Relaxed surfaces of HgSnBi2 (Pmmn)

Miller indices refer to the conventional cell with roughly a = 3.3 Å, b = 6.2 Å, c = 11.3 Å. A slab's termination, or an adsorbate's site, needn't be the most stable one. Unless it was free, the lattice is the bulk crystal's, which may come from another functional.

A (001) slab (4 Bi, 2 Hg and 2 Sn atoms), relaxed in PBEsol with the first 4 atoms held:
8
Lattice="3.3038 0 0 0 6.1489 0 0 0 23.0853" pbc="T T F"
Bi 0.826 4.612 10.033
Sn 0.826 1.537 10.238
Sn 2.478 4.612 12.848
Bi 2.478 1.537 13.052
Hg 2.478 4.612 7.184
Bi 2.478 1.537 7.444
Bi 0.826 4.612 15.641
Hg 0.826 1.537 15.901

A (101) slab (32 Bi, 16 Hg and 16 Sn atoms), relaxed in PBEsol with the first 22 atoms held:
64
Lattice="6.1489 0 0 0 23.4465 0 0 0 27.1787" pbc="T T F"
Sn 1.537 5.484 11.983
Bi 4.612 5.68 12.041
Sn 1.537 17.208 11.983
Bi 4.612 17.404 12.041
Bi 1.537 2.318 12.775
Sn 4.612 2.515 12.832
Bi 1.537 14.042 12.775
Sn 4.612 14.238 12.832
Hg 1.537 10.887 13.57
Bi 4.612 11.019 13.609
Hg 1.537 22.61 13.57
Bi 4.612 22.742 13.609
Bi 1.537 7.772 14.377
Hg 4.612 7.905 14.416
Bi 1.537 19.495 14.377
Hg 4.612 19.628 14.416
Sn 1.537 4.553 15.153
Bi 4.612 4.749 15.211
Sn 1.537 16.277 15.153
Bi 4.612 16.473 15.211
Sn 4.612 1.583 16.002
Sn 4.612 13.307 16.002
Bi 4.612 1.091 7.433
Hg 1.537 0.903 7.619
Bi 1.537 21.165 7.927
Bi 1.537 9.732 8.11
Hg 4.612 21.413 8.08
Hg 4.612 9.623 8.374
Sn 1.537 18.117 8.711
Sn 1.537 6.712 8.789
Bi 4.612 6.434 8.999
Bi 4.612 18.336 9.056
Sn 4.612 3.41 9.449
Bi 1.537 3.352 9.801
Bi 1.537 15.037 9.76
Sn 4.612 15.28 9.818
Hg 1.537 11.91 10.298
Bi 4.612 0.3 10.407
Hg 1.537 0.041 10.515
Bi 4.612 11.984 10.583
Bi 1.537 20.341 10.887
Bi 1.537 8.731 11.06
Hg 4.612 20.662 11.208
Hg 4.612 8.765 11.362
Bi 1.537 1.382 16.424
Bi 1.537 13.147 16.437
Hg 1.537 10.119 16.508
Bi 4.612 21.848 16.74
Hg 1.537 21.832 16.778
Bi 4.612 10.104 16.858
Bi 1.537 18.89 17.43
Bi 1.537 7.146 17.519
Hg 4.612 18.742 17.476
Hg 4.612 6.97 17.776
Sn 1.537 4.001 18.245
Bi 4.612 15.6 18.226
Sn 1.537 15.738 18.227
Bi 4.612 3.877 18.252
Sn 4.612 0.732 18.854
Sn 4.612 12.355 19.05
Bi 1.537 1.236 19.482
Hg 1.537 9.709 19.494
Bi 1.537 12.849 19.502
Bi 4.612 9.359 19.82

A (101) slab (48 Bi, 24 Hg and 24 Sn atoms), relaxed in PBEsol with the first 28 atoms held:
96
Lattice="6.1489 0 0 0 23.4465 0 0 0 33.5185" pbc="T T F"
Bi 1.537 7.772 14.377
Hg 4.612 7.905 14.416
Bi 1.537 19.495 14.377
Hg 4.612 19.628 14.416
Sn 1.537 4.553 15.153
Bi 4.612 4.749 15.211
Sn 1.537 16.277 15.153
Bi 4.612 16.473 15.211
Bi 1.537 1.387 15.945
Bi 1.537 13.111 15.945
Sn 4.612 1.583 16.002
Sn 4.612 13.307 16.002
Hg 1.537 9.955 16.74
Hg 1.537 21.679 16.74
Bi 4.612 10.088 16.779
Bi 4.612 21.811 16.779
Bi 1.537 6.841 17.547
Bi 1.537 18.564 17.547
Hg 4.612 6.973 17.586
Hg 4.612 18.697 17.586
Sn 1.537 3.622 18.323
Sn 1.537 15.345 18.323
Bi 4.612 3.818 18.381
Bi 4.612 15.542 18.381
Bi 1.537 0.456 19.115
Bi 1.537 12.18 19.115
Sn 4.612 0.652 19.172
Sn 4.612 12.376 19.172
Bi 4.612 0.237 7.47
Hg 1.537 0.395 7.721
Bi 1.537 20.661 7.87
Bi 1.537 9.367 8.105
Hg 4.612 20.783 8.144
Bi 4.612 6.026 8.436
Hg 4.612 9.165 8.509
Bi 4.612 17.817 8.62
Sn 1.537 6.428 8.98
Sn 1.537 17.815 9.141
Sn 4.612 3.041 9.257
Bi 1.537 14.719 9.374
Bi 1.537 3.143 9.709
Sn 4.612 14.865 9.953
Hg 1.537 11.747 10.164
Bi 4.612 11.731 10.351
Bi 4.612 0.094 10.506
Hg 1.537 0.149 10.682
Bi 1.537 20.607 10.904
Bi 1.537 8.725 11.146
Hg 4.612 20.562 11.252
Bi 4.612 5.523 11.485
Hg 4.612 8.624 11.503
Bi 4.612 17.566 11.718
Sn 1.537 5.492 12.026
Sn 1.537 17.297 12.139
Bi 1.537 14.141 12.465
Bi 1.537 2.347 12.838
Sn 4.612 2.649 12.803
Sn 4.612 14.36 12.931
Bi 4.612 11.196 13.449
Hg 1.537 10.96 13.559
Hg 1.537 22.566 13.685
Bi 4.612 22.705 13.79
Hg 1.537 9.07 19.813
Bi 4.612 9.179 19.846
Hg 1.537 20.729 20.04
Bi 4.612 20.782 20.201
Hg 4.612 6.068 20.7
Hg 4.612 17.727 20.697
Bi 1.537 5.769 20.817
Bi 1.537 17.507 20.82
Sn 1.537 2.561 21.394
Sn 1.537 14.274 21.43
Bi 4.612 14.659 21.516
Bi 4.612 3.016 21.736
Sn 4.612 23.324 22.212
Sn 4.612 11.53 22.289
Hg 1.537 8.183 22.712
Bi 1.537 11.184 22.726
Bi 1.537 22.886 22.684
Bi 4.612 8.288 23.129
Hg 1.537 19.899 23.188
Bi 4.612 19.93 23.22
Hg 4.612 16.86 23.871
Bi 1.537 16.96 23.894
Bi 1.537 5.311 24.04
Hg 4.612 5.192 24.186
Sn 1.537 2.179 24.422
Sn 1.537 13.837 24.481
Bi 4.612 13.765 24.601
Bi 4.612 2.067 24.746
Sn 4.612 22.413 25.092
Sn 4.612 10.585 25.326
Hg 1.537 7.902 25.748
Bi 1.537 10.972 25.807
Bi 1.537 22.919 25.752
Bi 4.612 7.631 26.134

A (010) slab (12 Bi, 6 Hg and 6 Sn atoms), relaxed in PBEsol with the first 8 atoms held:
24
Lattice="3.3038 0 0 0 11.2481 0 0 0 29.8323" pbc="T T F"
Hg 0.826 1.311 13.379
Bi 2.478 4.115 13.379
Sn 0.826 6.929 13.379
Bi 2.478 9.798 13.379
Bi 0.826 1.45 16.453
Sn 2.478 4.319 16.453
Bi 0.826 7.133 16.453
Hg 2.478 9.937 16.453
Bi 2.478 4.079 7.109
Sn 0.826 6.93 7.21
Hg 0.826 1.306 7.372
Bi 2.478 9.777 7.38
Sn 2.478 4.277 10.161
Bi 0.826 7.103 10.256
Hg 2.478 9.928 10.337
Bi 0.826 1.444 10.465
Bi 2.478 9.804 19.368
Hg 0.826 1.32 19.495
Bi 2.478 4.145 19.576
Sn 0.826 6.971 19.671
Bi 0.826 1.471 22.453
Hg 2.478 9.942 22.461
Sn 2.478 4.318 22.622
Bi 0.826 7.169 22.724

A (124) slab (24 Bi, 12 Hg and 12 Sn atoms), relaxed in PBEsol with the first 18 atoms held:
48
Lattice="9.0261 0 0 0.6483 14.4073 0 0 0 24.2506" pbc="T T F"
Bi 1.652 11.642 9.864
Sn 2.213 0.136 10.744
Hg 7.05 7.344 10.748
Bi 2.537 7.452 10.835
Bi 6.726 0.295 10.872
Bi 8.259 10.236 11.621
Bi 3.422 3.079 11.659
Hg 7.935 3.187 11.745
Sn 3.746 10.396 11.749
Hg 4.631 5.938 12.505
Sn 9.469 13.137 12.502
Bi 9.145 6.046 12.592
Bi 4.956 13.296 12.629
Bi 1.004 1.673 13.416
Bi 5.841 8.83 13.379
Hg 5.517 1.781 13.502
Sn 1.328 8.989 13.506
Bi 2.537 11.89 14.386
Bi 2.456 1.823 6.781
Sn 6.881 3.178 7.299
Hg 2.456 4.672 7.349
Hg 3.491 9.794 8.112
Bi 8.518 5.695 8.18
Bi 3.839 13.283 8.153
Bi 4.303 6.766 8.374
Bi 6.596 9.084 8.453
Sn 8.416 13.217 8.465
Bi 0.106 1.656 8.734
Sn 4.567 1.727 8.926
Hg 0.579 8.707 8.851
Sn 5.974 11.831 9.815
Bi 5.966 4.569 9.864
Hg 1.251 4.339 10.12
Hg 2.289 4.786 14.13
Bi 6.6 4.555 14.387
Sn 7.241 11.701 14.436
Sn 7.999 7.397 15.325
Hg 2.961 0.418 15.4
Bi 3.434 7.468 15.517
Bi 5.971 0.041 15.797
Sn 4.799 10.315 15.785
Bi 8.264 2.359 15.877
Bi 4.048 3.43 16.071
Bi 9.376 10.249 16.098
Hg 0.697 13.738 16.138
Hg 1.085 4.452 16.902
Sn 5.685 5.947 16.952
Bi 1.085 7.302 17.47

A (113) slab (20 Bi, 10 Hg and 10 Sn atoms), relaxed in PBEsol with the first 16 atoms held:
40
Lattice="6.9803 0 0 -2.2891 14.239 0 0 0 25.4339" pbc="T T F"
Bi 1.745 12.136 10.642
Hg 2.89 5.173 10.763
Sn 4.816 1.012 11.218
Bi 3.671 8.246 11.307
Bi 5.598 4.171 11.828
Sn 4.453 11.405 11.917
Hg -0.601 7.244 12.372
Bi 0.544 0.281 12.493
Bi 0.181 10.351 12.941
Hg 1.326 3.388 13.062
Sn 0.963 13.467 13.517
Bi 2.108 6.461 13.606
Bi 4.034 2.387 14.127
Sn 2.89 9.62 14.216
Hg 4.816 5.46 14.671
Bi 3.671 12.736 14.792
Bi 2.032 7.594 7.283
Sn 2.913 0.707 7.631
Bi 3.42 3.745 7.837
Hg 2.62 10.416 7.907
Bi 3.182 13.385 8.16
Hg 4.531 6.845 8.499
Sn 6.078 2.939 9.02
Bi 0.234 6.013 9.323
Bi -1.554 10.112 9.277
Sn -1.074 13.243 9.623
Hg 1.017 8.944 10.087
Bi 2.066 2.163 10.187
Bi -1.34 8.469 15.247
Hg 6.688 1.689 15.347
Sn -0.49 11.629 15.811
Bi 0.491 4.619 16.111
Bi 2.279 0.52 16.157
Sn 1.628 7.693 16.414
Hg 3.174 3.788 16.935
Bi 2.234 11.486 17.274
Hg 5.085 0.217 17.527
Bi 4.286 6.887 17.597
Sn 4.792 9.926 17.803
Bi 5.673 3.038 18.151

A (123) slab (24 Bi, 12 Hg and 12 Sn atoms), relaxed in PBEsol with the first 18 atoms held:
48
Lattice="9.0261 0 0 -1.7703 13.1191 0 0 0 25.6598" pbc="T T F"
Bi -0.767 11.724 10.606
Sn 2.213 1.597 11.089
Bi 6.726 1.772 11.195
Bi 3.422 4.636 11.601
Hg 7.935 4.755 11.673
Hg 4.631 7.583 12.058
Bi 0.118 7.701 12.129
Bi 5.841 10.565 12.535
Sn 1.328 10.741 12.641
Sn 8.82 0.439 13.019
Bi 4.307 0.614 13.124
Bi 1.004 3.478 13.531
Hg 5.517 3.596 13.602
Hg 2.213 6.424 13.987
Bi 6.726 6.543 14.058
Bi 3.422 9.407 14.465
Sn -1.091 9.582 14.57
Bi 0.118 12.574 15.054
Bi 7.668 6.826 6.908
Bi 1.163 5.143 7.034
Sn 6.733 3.829 7.373
Hg 3.552 6.418 8.231
Bi 5.048 10.179 8.33
Hg 0.359 8.637 8.479
Bi 3.265 0.031 8.717
Sn 6.049 13.075 8.906
Bi 0.109 2.961 9.006
Sn 4.543 2.816 9.222
Bi 6.145 5.99 9.508
Hg 1.153 5.806 10.014
Bi 2.79 8.98 10.104
Hg 6.958 8.877 10.169
Sn 3.599 11.974 10.559
Sn 4.779 12.324 15.101
Hg 3.19 2.302 15.491
Bi 7.358 2.199 15.555
Hg -0.031 5.373 15.645
Bi 4.003 5.189 16.152
Sn 5.605 8.363 16.438
Bi 1.013 8.219 16.653
Sn 2.329 11.224 16.754
Bi 6.883 11.149 16.943
Hg 0.763 2.542 17.181
Bi 5.1 1 17.33
Hg 6.596 4.761 17.428
Sn 3.415 7.35 18.287
Bi -0.041 6.036 18.626
Bi 2.48 4.353 18.751

A (013) slab (32 Bi, 16 Hg and 16 Sn atoms), relaxed in PBEsol with the first 24 atoms held:
64
Lattice="6.6077 0 0 0 21.6056 0 0 0 26.59" pbc="T T F"
Hg 0.826 0.024 11.239
Hg 4.13 0.024 11.239
Bi 0.826 10.724 11.408
Bi 4.13 10.724 11.408
Bi 2.478 6.711 12.083
Bi 5.782 6.711 12.083
Sn 2.478 17.439 12.206
Sn 5.782 17.439 12.206
Sn 0.826 13.455 12.834
Sn 4.13 13.455 12.834
Bi 0.826 2.577 12.958
Bi 4.13 2.577 12.958
Bi 2.478 20.17 13.632
Bi 5.782 20.17 13.632
Hg 2.478 9.264 13.801
Hg 5.782 9.264 13.801
Hg 0.826 5.274 14.44
Hg 4.13 5.274 14.44
Bi 0.826 15.973 14.609
Bi 4.13 15.973 14.609
Bi 2.478 11.961 15.284
Bi 5.782 11.961 15.284
Sn 2.478 1.083 15.407
Sn 5.782 1.083 15.407
Bi 4.1 6.022 7.327
Bi 2.476 9.498 7.347
Bi 5.784 9.485 7.342
Bi 0.841 5.966 7.359
Hg 0.856 16.464 7.995
Hg 4.163 16.452 8.011
Bi 4.136 3.144 8.344
Bi 0.804 3.084 8.378
Hg 5.768 0.104 8.455
Hg 2.49 0.163 8.521
Sn 2.475 12.013 9.03
Sn 5.781 12.007 9.023
Sn 0.823 8.003 9.581
Sn 4.131 8.016 9.589
Bi 0.826 18.992 9.847
Bi 4.128 18.988 9.842
Bi 2.474 14.835 10.461
Bi 5.788 14.832 10.467
Hg 5.771 4.149 10.692
Hg 2.476 4.152 10.677
Sn 0.827 18.753 15.963
Sn 4.13 18.753 15.963
Bi 0.829 7.728 16.127
Bi 4.131 7.727 16.126
Bi 2.479 3.881 16.951
Bi 5.783 3.888 16.954
Hg 2.471 15.273 17.333
Hg 5.788 15.314 17.362
Bi 0.835 21.3 17.847
Bi 4.125 21.291 17.85
Bi 2.582 12.452 18.275
Bi 5.696 12.472 18.27
Bi 2.475 17.949 18.516
Bi 5.783 18.005 18.531
Sn 2.478 6.553 18.626
Sn 5.784 6.567 18.628
Hg 2.487 9.481 18.684
Hg 5.787 9.499 18.672
Sn 0.824 2.446 19.204
Sn 4.133 2.441 19.202

A (114) slab (24 Bi, 12 Hg and 12 Sn atoms), relaxed in PBEsol with the first 16 atoms held:
48
Lattice="6.9803 0 0 -0.7254 16.1877 0 0 0 25.7294" pbc="T T F"
Hg 0.963 7.681 11.279
Sn 4.091 15.77 11.275
Hg 2.89 3.765 11.415
Sn 6.017 11.863 11.42
Bi 5.598 2.623 12.327
Bi 1.745 10.675 12.284
Bi 3.671 6.73 12.39
Bi -0.181 14.865 12.433
Hg 6.38 5.588 13.301
Sn 2.527 13.677 13.297
Hg 1.326 1.672 13.437
Sn 4.453 9.77 13.442
Bi 4.034 0.53 14.349
Bi 0.181 8.582 14.306
Bi 2.108 4.637 14.412
Bi 5.235 12.773 14.455
Sn 0.691 3.853 7.405
Hg 3.798 9.127 7.528
Sn 1.935 15.98 7.515
Hg 6.1 7.399 7.573
Bi 3.417 2.698 8.104
Bi 1.945 6.597 8.209
Bi 5.939 11.297 8.403
Bi 4.748 15.063 8.386
Hg 1.517 9.935 9.066
Sn 6.252 1.794 9.284
Hg 4.457 5.573 9.439
Sn 0.547 13.976 9.42
Bi 3.323 12.673 10.102
Bi 2.084 0.923 10.349
Bi 0.255 4.838 10.276
Bi 5.299 8.855 10.55
Hg 4.799 3.764 15.295
Sn 1.013 11.54 15.326
Hg 6.235 15.886 15.424
Sn 2.891 8.275 15.675
Bi 0.292 2.653 16.357
Bi 1.707 14.525 16.463
Bi 3.72 11.101 16.882
Sn 1.05 5.858 17.027
Bi 4.95 6.391 16.971
Sn 6.285 9.23 17.181
Bi 4.535 0.632 17.379
Hg 5.07 14.025 17.565
Hg 2.994 3.208 17.847
Bi 0.333 12.181 18.189
Bi 1.999 8.894 18.573
Bi 3.017 5.913 19.263
